Relaxed point defects in MgHfO3 (R-3)

Each is one defect in a periodic cell, named by the atoms that it adds and removes. Nearby atoms may have rearranged, and its site needn't be the most stable one. Unless it was free, the lattice is the bulk crystal's, which may come from another functional.

Sb in place of one Hf atom (Hf15Mg16O48Sb, charge +1), loosely relaxed in r2SCAN:
80
Lattice="-5.303 -9.185 0 -10.606 0 0 -5.303 -3.0617 -9.4132" pbc="T T T"
Mg -15.91 -9.184 -9.123
Mg -10.627 -9.189 -9.114
Mg -13.251 -4.571 -9.114
Mg -7.941 -4.607 -9.114
O -14.812 -10.766 -8.217
O -9.621 -10.8 -8.196
O -17.829 -9.344 -8.216
O -12.499 -9.329 -8.211
O -9.794 -7.494 -8.211
O -15.085 -7.444 -8.214
O -6.884 -6.157 -8.21
O -12.199 -6.139 -8.214
O -9.824 -4.738 -8.214
O -15.151 -4.639 -8.193
O -12.431 -2.881 -8.21
O -7.044 -2.93 -8.191
Hf -13.238 -7.638 -7.38
Hf -7.972 -7.646 -7.38
Hf -10.597 -3.083 -7.38
Sb -5.297 -3.058 -7.288
Hf -18.528 -10.702 -6.751
Hf -13.291 -10.693 -6.75
Hf -15.917 -6.164 -6.748
Hf -10.609 -6.124 -6.746
O -11.391 -10.908 -5.951
O -16.729 -10.88 -5.909
O -8.716 -9.05 -5.913
O -14.031 -9.046 -5.908
O -16.966 -7.631 -5.907
O -11.668 -7.629 -5.915
O -14.088 -6.295 -5.916
O -8.774 -6.292 -5.917
O -11.376 -4.449 -5.915
O -6.068 -4.406 -5.95
O -14.356 -3.054 -5.949
O -9.012 -3.025 -5.914
Mg -15.907 -9.186 -4.987
Mg -10.584 -9.172 -5.01
Mg -13.255 -4.619 -5.01
Mg -7.977 -4.583 -5.01
Mg -13.257 -7.659 -4.393
Mg -7.949 -7.65 -4.392
Mg -10.611 -3.057 -4.393
Mg -5.303 -3.061 -4.332
O -12.185 -9.229 -3.53
O -6.892 -9.213 -3.504
O -15.139 -7.797 -3.504
O -9.832 -7.793 -3.511
O -12.434 -5.959 -3.51
O -7.123 -5.937 -3.528
O -9.55 -4.617 -3.513
O -4.249 -4.63 -3.514
O -12.507 -3.203 -3.53
O -7.19 -3.192 -3.513
O -9.784 -1.361 -3.502
O -4.469 -1.363 -3.511
Hf -10.602 -6.122 -2.674
Hf -5.306 -6.13 -2.667
Hf -7.953 -1.519 -2.667
Hf -2.638 -1.534 -2.667
Hf -15.911 -9.185 -2.028
Hf -10.599 -9.189 -2.039
Hf -13.268 -4.601 -2.039
Hf -7.961 -4.584 -2.04
O -8.771 -9.355 -1.191
O -14.074 -9.348 -1.204
O -11.367 -7.518 -1.199
O -6.081 -7.513 -1.203
O -14.322 -6.1 -1.189
O -9.015 -6.086 -1.198
O -11.437 -4.766 -1.201
O -6.133 -4.761 -1.202
O -8.725 -2.916 -1.189
O -3.417 -2.928 -1.2
O -11.662 -1.51 -1.202
O -6.36 -1.497 -1.199
Mg -13.252 -7.667 -0.332
Mg -7.948 -7.643 -0.334
Mg -10.619 -3.063 -0.334
Mg -5.303 -3.064 -0.314

Sb in place of one Hf atom (Hf15Mg16O48Sb, charge -1), loosely relaxed in r2SCAN:
80
Lattice="-5.303 -9.185 0 -10.606 0 0 -5.303 -3.0617 -9.4132" pbc="T T T"
Mg -15.91 -9.192 -9.096
Mg -10.607 -9.149 -9.103
Mg -13.23 -4.627 -9.105
Mg -8.001 -4.62 -9.103
O -14.919 -10.715 -8.202
O -9.419 -10.512 -8.224
O -17.72 -9.293 -8.196
O -12.487 -9.342 -8.21
O -15.092 -7.572 -8.197
O -9.763 -7.462 -8.224
O -12.192 -6.199 -8.224
O -6.898 -6.152 -8.21
O -15.011 -4.967 -8.225
O -9.882 -4.731 -8.226
O -12.45 -2.904 -8.209
O -7.401 -2.913 -8.22
Sb -5.309 -3.07 -7.564
Hf -13.275 -7.684 -7.372
Hf -7.933 -7.668 -7.371
Hf -10.619 -3.046 -7.371
Hf -10.613 -6.131 -6.754
Hf -13.262 -10.752 -6.736
Hf -18.598 -10.714 -6.738
Hf -15.895 -6.117 -6.739
O -16.741 -10.886 -5.901
O -11.463 -10.86 -5.877
O -14.036 -9.059 -5.896
O -8.712 -9.033 -5.87
O -16.968 -7.631 -5.897
O -11.661 -7.634 -5.904
O -14.075 -6.324 -5.877
O -8.786 -6.289 -5.906
O -11.386 -4.469 -5.904
O -6.09 -4.495 -5.884
O -14.282 -3.033 -5.877
O -9.046 -3.036 -5.871
Mg -15.916 -9.193 -5.03
Mg -10.608 -9.187 -5.025
Mg -13.26 -4.608 -5.027
Mg -7.967 -4.6 -5.026
Mg -5.307 -3.067 -4.49
Mg -13.263 -7.667 -4.406
Mg -7.954 -7.658 -4.409
Mg -10.615 -3.063 -4.408
O -12.216 -9.219 -3.498
O -6.899 -9.214 -3.497
O -15.141 -7.806 -3.497
O -9.85 -7.798 -3.512
O -12.434 -5.957 -3.511
O -7.129 -5.972 -3.502
O -9.551 -4.636 -3.511
O -4.247 -4.625 -3.516
O -12.486 -3.198 -3.5
O -7.186 -3.214 -3.514
O -9.793 -1.372 -3.494
O -4.491 -1.368 -3.511
Hf -10.608 -6.129 -2.668
Hf -5.287 -6.128 -2.672
Hf -7.963 -1.555 -2.673
Hf -2.663 -1.524 -2.672
Hf -13.258 -4.582 -2.053
Hf -7.954 -4.615 -2.053
Hf -15.916 -9.195 -2.024
Hf -10.632 -9.194 -2.05
O -14.088 -9.367 -1.186
O -8.803 -9.357 -1.232
O -11.391 -7.52 -1.209
O -6.072 -7.523 -1.183
O -14.309 -6.086 -1.233
O -9.016 -6.11 -1.209
O -11.431 -4.761 -1.212
O -6.123 -4.77 -1.201
O -8.721 -2.95 -1.23
O -3.43 -2.922 -1.201
O -11.673 -1.506 -1.183
O -6.373 -1.517 -1.202
Mg -7.989 -7.675 -0.287
Mg -13.259 -7.632 -0.287
Mg -10.589 -3.091 -0.29
Mg -5.309 -3.07 -0.307

Sb in place of one Hf atom (Hf15Mg16O48Sb, atomic moments summing to 0.9 μB), loosely relaxed in r2SCAN:
80
Lattice="-5.303 -9.185 0 -10.606 0 0 -5.303 -3.0617 -9.4132" pbc="T T T"
Mg -15.909 -9.184 -9.107
Mg -10.614 -9.162 -9.111
Mg -13.234 -4.595 -9.111
Mg -7.969 -4.61 -9.111
O -14.864 -10.734 -8.207
O -9.506 -10.643 -8.216
O -17.775 -9.316 -8.206
O -12.489 -9.328 -8.208
O -15.087 -7.504 -8.204
O -9.774 -7.475 -8.216
O -12.192 -6.164 -8.218
O -6.89 -6.152 -8.209
O -15.071 -4.817 -8.217
O -9.849 -4.73 -8.219
O -12.436 -2.89 -8.207
O -7.239 -2.91 -8.216
Hf -13.254 -7.657 -7.375
Hf -7.948 -7.652 -7.374
Hf -10.604 -3.059 -7.374
Sb -5.3 -3.062 -7.422
Hf -18.555 -10.704 -6.74
Hf -13.276 -10.715 -6.741
Hf -15.906 -6.139 -6.74
Hf -10.609 -6.123 -6.748
O -16.73 -10.879 -5.903
O -11.424 -10.883 -5.918
O -14.031 -9.047 -5.901
O -8.713 -9.038 -5.893
O -16.964 -7.63 -5.9
O -11.662 -7.626 -5.909
O -14.078 -6.304 -5.897
O -8.778 -6.289 -5.91
O -11.377 -4.454 -5.909
O -6.076 -4.45 -5.917
O -14.318 -3.038 -5.916
O -9.025 -3.028 -5.893
Mg -15.909 -9.186 -5.005
Mg -10.597 -9.179 -5.019
Mg -13.255 -4.605 -5.02
Mg -7.965 -4.589 -5.019
Mg -13.257 -7.656 -4.399
Mg -7.951 -7.651 -4.398
Mg -10.609 -3.058 -4.399
Mg -5.303 -3.06 -4.414
O -12.198 -9.22 -3.515
O -6.893 -9.211 -3.5
O -15.138 -7.796 -3.5
O -9.839 -7.792 -3.511
O -12.43 -5.953 -3.51
O -7.123 -5.952 -3.513
O -9.546 -4.624 -3.512
O -4.245 -4.621 -3.516
O -12.494 -3.197 -3.515
O -7.184 -3.2 -3.514
O -9.785 -1.363 -3.498
O -4.479 -1.364 -3.513
Hf -10.601 -6.122 -2.67
Hf -5.292 -6.122 -2.669
Hf -7.954 -1.535 -2.67
Hf -2.652 -1.524 -2.67
Hf -15.912 -9.186 -2.025
Hf -10.612 -9.189 -2.046
Hf -13.262 -4.59 -2.047
Hf -7.954 -4.594 -2.047
O -14.077 -9.354 -1.197
O -8.786 -9.354 -1.211
O -11.376 -7.517 -1.204
O -6.073 -7.512 -1.195
O -14.312 -6.088 -1.209
O -9.011 -6.095 -1.203
O -11.43 -4.759 -1.205
O -6.126 -4.761 -1.201
O -8.719 -2.93 -1.208
O -3.42 -2.922 -1.2
O -11.667 -1.505 -1.195
O -6.363 -1.503 -1.2
Mg -7.96 -7.658 -0.307
Mg -13.257 -7.649 -0.307
Mg -10.6 -3.067 -0.307
Mg -5.302 -3.063 -0.311

Sb in place of one Hf atom (Hf15Mg16O48Sb, charge +1), relaxed in HSE06:
80
Lattice="-5.303 -9.185 0 -10.606 0 0 -5.303 -3.0617 -9.4132" pbc="T T T"
Mg -15.909 -9.186 -9.118
Mg -10.629 -9.192 -9.106
Mg -13.252 -4.57 -9.106
Mg -7.937 -4.609 -9.106
O -14.806 -10.774 -8.214
O -9.622 -10.81 -8.184
O -17.837 -9.346 -8.215
O -12.506 -9.328 -8.21
O -9.793 -7.49 -8.206
O -15.084 -7.436 -8.214
O -6.881 -6.165 -8.208
O -12.196 -6.143 -8.207
O -9.829 -4.737 -8.208
O -15.158 -4.631 -8.186
O -12.431 -2.875 -8.208
O -7.038 -2.928 -8.184
Hf -13.242 -7.64 -7.373
Hf -7.973 -7.648 -7.373
Hf -10.6 -3.081 -7.373
Sb -5.302 -3.061 -7.277
Hf -18.528 -10.704 -6.757
Hf -13.283 -10.694 -6.758
Hf -15.914 -6.158 -6.758
Hf -10.606 -6.124 -6.751
O -11.388 -10.912 -5.95
O -14.361 -3.05 -5.95
O -16.733 -10.885 -5.913
O -8.71 -9.051 -5.919
O -14.024 -9.049 -5.913
O -16.968 -7.621 -5.913
O -11.672 -7.623 -5.92
O -14.088 -6.3 -5.92
O -8.774 -6.297 -5.92
O -11.37 -4.45 -5.919
O -6.064 -4.406 -5.949
O -9.016 -3.019 -5.92
Mg -15.908 -9.185 -4.996
Mg -10.582 -9.168 -5.015
Mg -13.254 -4.62 -5.015
Mg -7.98 -4.581 -5.015
Mg -13.257 -7.661 -4.384
Mg -7.948 -7.651 -4.384
Mg -10.612 -3.058 -4.384
Mg -5.303 -3.062 -4.32
O -12.18 -9.233 -3.523
O -6.889 -9.218 -3.498
O -15.146 -7.796 -3.499
O -9.836 -7.792 -3.505
O -12.435 -5.957 -3.504
O -7.124 -5.931 -3.523
O -9.547 -4.621 -3.505
O -4.246 -4.635 -3.507
O -12.512 -3.205 -3.523
O -7.195 -3.191 -3.508
O -9.784 -1.356 -3.498
O -4.469 -1.359 -3.506
Hf -10.605 -6.123 -2.67
Hf -5.31 -6.13 -2.662
Hf -7.955 -1.52 -2.662
Hf -2.641 -1.535 -2.662
Hf -15.909 -9.185 -2.032
Hf -10.594 -9.188 -2.045
Hf -13.266 -4.602 -2.045
Hf -7.958 -4.581 -2.045
O -14.073 -9.351 -1.211
O -8.769 -9.36 -1.195
O -11.358 -7.519 -1.205
O -6.077 -7.512 -1.21
O -14.326 -6.097 -1.195
O -9.02 -6.078 -1.207
O -11.438 -4.773 -1.206
O -6.134 -4.765 -1.208
O -8.721 -2.914 -1.194
O -3.412 -2.929 -1.206
O -11.667 -1.508 -1.212
O -6.362 -1.492 -1.207
Mg -13.248 -7.667 -0.346
Mg -7.948 -7.638 -0.347
Mg -10.622 -3.064 -0.347
Mg -5.303 -3.062 -0.321

Sb in place of one Hf atom (Hf15Mg16O48Sb, atomic moments summing to 0.9 μB), relaxed in HSE06:
80
Lattice="-5.303 -9.185 0 -10.606 0 0 -5.303 -3.0617 -9.4132" pbc="T T T"
Mg -15.909 -9.185 -9.097
Mg -10.614 -9.165 -9.103
Mg -13.235 -4.595 -9.103
Mg -7.967 -4.611 -9.104
O -14.859 -10.74 -8.2
O -9.509 -10.656 -8.21
O -17.782 -9.317 -8.201
O -12.495 -9.329 -8.204
O -15.087 -7.498 -8.2
O -9.774 -7.471 -8.212
O -12.189 -6.168 -8.212
O -6.886 -6.156 -8.203
O -15.081 -4.806 -8.212
O -9.855 -4.73 -8.213
O -12.437 -2.885 -8.203
O -7.229 -2.907 -8.211
Hf -13.255 -7.657 -7.369
Hf -7.951 -7.651 -7.368
Hf -10.609 -3.06 -7.368
Sb -5.304 -3.062 -7.401
Hf -10.606 -6.123 -6.754
Hf -18.555 -10.704 -6.748
Hf -13.271 -10.716 -6.748
Hf -15.902 -6.136 -6.748
O -16.733 -10.885 -5.908
O -11.419 -10.89 -5.925
O -14.023 -9.048 -5.906
O -8.707 -9.039 -5.899
O -16.968 -7.622 -5.907
O -11.665 -7.622 -5.915
O -14.08 -6.309 -5.901
O -8.778 -6.292 -5.915
O -11.373 -4.455 -5.914
O -6.071 -4.444 -5.924
O -14.327 -3.037 -5.926
O -9.029 -3.022 -5.9
Mg -15.908 -9.185 -5.014
Mg -10.595 -9.176 -5.026
Mg -13.255 -4.606 -5.026
Mg -7.967 -4.587 -5.026
Mg -13.257 -7.658 -4.392
Mg -7.951 -7.652 -4.391
Mg -10.609 -3.06 -4.392
Mg -5.303 -3.062 -4.405
O -12.194 -9.227 -3.51
O -6.889 -9.215 -3.495
O -15.143 -7.796 -3.496
O -9.843 -7.791 -3.505
O -12.43 -5.95 -3.504
O -7.122 -5.946 -3.51
O -9.544 -4.629 -3.504
O -4.242 -4.627 -3.51
O -12.501 -3.196 -3.511
O -7.191 -3.199 -3.51
O -9.785 -1.359 -3.495
O -4.477 -1.359 -3.51
Hf -10.605 -6.123 -2.662
Hf -5.295 -6.124 -2.663
Hf -7.957 -1.535 -2.663
Hf -2.653 -1.525 -2.664
Hf -10.61 -9.186 -2.052
Hf -13.256 -4.588 -2.052
Hf -7.951 -4.596 -2.052
Hf -15.909 -9.185 -2.032
O -14.079 -9.358 -1.202
O -8.786 -9.358 -1.215
O -11.37 -7.517 -1.207
O -6.066 -7.514 -1.2
O -14.316 -6.083 -1.215
O -9.014 -6.09 -1.208
O -11.431 -4.763 -1.209
O -6.126 -4.766 -1.207
O -8.714 -2.93 -1.213
O -3.415 -2.922 -1.206
O -11.67 -1.499 -1.202
O -6.366 -1.497 -1.207
Mg -7.959 -7.657 -0.315
Mg -13.257 -7.648 -0.315
Mg -10.6 -3.064 -0.315
Mg -5.302 -3.062 -0.318

Sb in place of one Hf atom (Hf15Mg16O48Sb, charge -1), relaxed in HSE06:
80
Lattice="-5.303 -9.185 0 -10.606 0 0 -5.303 -3.0617 -9.4132" pbc="T T T"
Mg -15.913 -9.194 -9.086
Mg -10.607 -9.152 -9.096
Mg -13.231 -4.626 -9.096
Mg -7.999 -4.619 -9.096
O -14.918 -10.719 -8.195
O -9.421 -10.525 -8.221
O -17.729 -9.292 -8.193
O -12.493 -9.341 -8.204
O -15.093 -7.569 -8.192
O -9.762 -7.46 -8.219
O -12.189 -6.201 -8.218
O -6.894 -6.156 -8.203
O -15.019 -4.958 -8.221
O -9.886 -4.731 -8.22
O -12.45 -2.899 -8.202
O -7.392 -2.908 -8.217
Sb -5.312 -3.073 -7.535
Hf -13.276 -7.683 -7.366
Hf -7.935 -7.665 -7.366
Hf -10.622 -3.046 -7.366
Hf -10.611 -6.131 -6.76
Hf -13.262 -10.75 -6.744
Hf -18.593 -10.712 -6.745
Hf -15.892 -6.119 -6.745
O -16.74 -10.891 -5.905
O -11.458 -10.869 -5.889
O -14.03 -9.058 -5.902
O -8.707 -9.032 -5.877
O -16.973 -7.628 -5.903
O -11.663 -7.63 -5.91
O -14.076 -6.328 -5.881
O -8.787 -6.294 -5.91
O -11.382 -4.47 -5.909
O -6.085 -4.491 -5.897
O -14.291 -3.031 -5.889
O -9.049 -3.032 -5.88
Mg -15.915 -9.193 -5.038
Mg -10.608 -9.187 -5.033
Mg -13.259 -4.606 -5.035
Mg -7.966 -4.6 -5.035
Mg -5.308 -3.069 -4.483
Mg -13.263 -7.667 -4.4
Mg -7.955 -7.66 -4.4
Mg -10.615 -3.066 -4.402
O -12.213 -9.226 -3.495
O -6.895 -9.22 -3.491
O -15.145 -7.805 -3.492
O -9.856 -7.798 -3.506
O -12.432 -5.952 -3.506
O -7.127 -5.968 -3.497
O -9.546 -4.641 -3.505
O -4.243 -4.63 -3.511
O -12.493 -3.196 -3.498
O -7.194 -3.214 -3.511
O -9.793 -1.369 -3.491
O -4.489 -1.364 -3.509
Hf -10.61 -6.13 -2.66
Hf -5.289 -6.129 -2.665
Hf -7.966 -1.555 -2.666
Hf -2.665 -1.523 -2.665
Hf -10.63 -9.193 -2.057
Hf -13.255 -4.582 -2.059
Hf -7.951 -4.615 -2.058
Hf -15.914 -9.194 -2.03
O -14.09 -9.372 -1.192
O -8.804 -9.362 -1.234
O -11.385 -7.522 -1.213
O -6.064 -7.525 -1.189
O -14.311 -6.08 -1.236
O -9.018 -6.106 -1.214
O -11.43 -4.764 -1.215
O -6.125 -4.774 -1.208
O -8.715 -2.951 -1.232
O -3.425 -2.922 -1.207
O -11.677 -1.499 -1.191
O -6.376 -1.512 -1.208
Mg -7.986 -7.675 -0.292
Mg -13.26 -7.632 -0.293
Mg -10.589 -3.087 -0.294
Mg -5.309 -3.069 -0.313
